Relaxed surfaces of TaMoGaB3 (Cmcm)

Miller indices refer to the conventional cell with roughly a = 3.2 Å, b = 24.6 Å, c = 3.1 Å. A slab's termination, or an adsorbate's site, needn't be the most stable one. Unless it was free, the lattice is the bulk crystal's, which may come from another functional.

A (010) slab (12 B, 4 Ga, 4 Mo and 4 Ta atoms), relaxed in r2SCAN with the first 10 atoms held:
24
Lattice="3.1209 0 0 0 6.5044 0 0 0 27.1443" pbc="T T F"
B 0.78 1.626 11.978
B 0.78 4.878 11.978
Ta 2.341 0 12.879
Ta 2.341 3.252 12.879
B 0.78 1.626 13.788
B 0.78 4.878 13.788
B 2.341 1.626 14.683
B 2.341 4.878 14.683
Ta 0.78 0 15.591
Ta 0.78 3.252 15.591
Ga 0.78 -0.001 7.294
Ga 2.341 1.753 8.632
Ga 2.341 4.75 8.628
Mo 0.78 0 10.389
Mo 0.78 3.253 10.39
B 2.341 1.623 11.037
B 2.341 4.882 11.038
B 2.341 1.626 16.517
B 2.341 4.879 16.498
B 0.78 4.879 17.399
B 0.78 1.626 17.51
Mo 2.341 3.282 18.062
Mo 2.341 6.476 18.063
Ga 0.78 4.879 19.661

A (010) slab (6 B, 2 Ga, 2 Mo and 2 Ta atoms), relaxed in r2SCAN:
12
Lattice="3.1209 0 0 0 3.2522 0 0 0 25.818" pbc="T T F"
Ga 2.341 0 7.366
Mo 0.78 1.626 9.057
B 2.341 0 9.724
B 0.78 0 10.654
Ta 2.341 1.626 11.55
B 0.78 0 12.462
B 2.341 0 13.356
Ta 0.78 1.626 14.268
B 2.341 0 15.164
B 0.78 0 16.093
Mo 2.341 1.626 16.761
Ga 0.78 0 18.452

A (010) slab (24 B, 8 Ga, 8 Mo and 8 Ta atoms), relaxed in r2SCAN with the first 20 atoms held:
48
Lattice="6.5044 0 0 -3.2522 6.2418 0 0 0 27.1443" pbc="T T F"
B 1.626 2.341 11.978
B 4.878 2.341 11.978
B -1.626 5.462 11.978
B 1.626 5.462 11.978
Ta 0 0.78 12.879
Ta 3.252 0.78 12.879
Ta 0 3.901 12.879
Ta 3.252 3.901 12.879
B 1.626 2.341 13.788
B 4.878 2.341 13.788
B -1.626 5.462 13.788
B 1.626 5.462 13.788
B 1.626 0.78 14.683
B 4.878 0.78 14.683
B -1.626 3.901 14.683
B 1.626 3.901 14.683
Ta 0 2.341 15.591
Ta 3.252 2.341 15.591
Ta 0 5.462 15.591
Ta 3.252 5.462 15.591
Ga -0.004 2.341 7.247
Ga 1.625 0.778 8.602
Ga 4.878 0.776 8.599
Ga -1.627 3.905 8.599
Ga 1.625 3.903 8.602
Mo 0 2.341 10.432
Mo 3.251 2.341 10.393
Mo 3.252 5.444 10.392
Mo 0 5.479 10.392
B 1.623 0.779 11.027
B 4.881 0.778 11.026
B -1.623 3.903 11.026
B 1.623 3.903 11.027
B 1.627 0.786 16.5
B 4.878 0.777 16.485
B -1.627 3.905 16.485
B 1.627 3.895 16.5
B 4.878 2.341 17.401
B -1.626 5.456 17.405
B 1.626 5.467 17.405
B 1.626 2.341 17.482
Mo -0.008 0.788 18.082
Mo 3.26 0.788 18.084
Mo -0.008 3.893 18.082
Mo 3.26 3.893 18.084
Ga 4.881 2.341 19.684
Ga 1.626 5.372 19.709
Ga -1.626 5.551 19.709
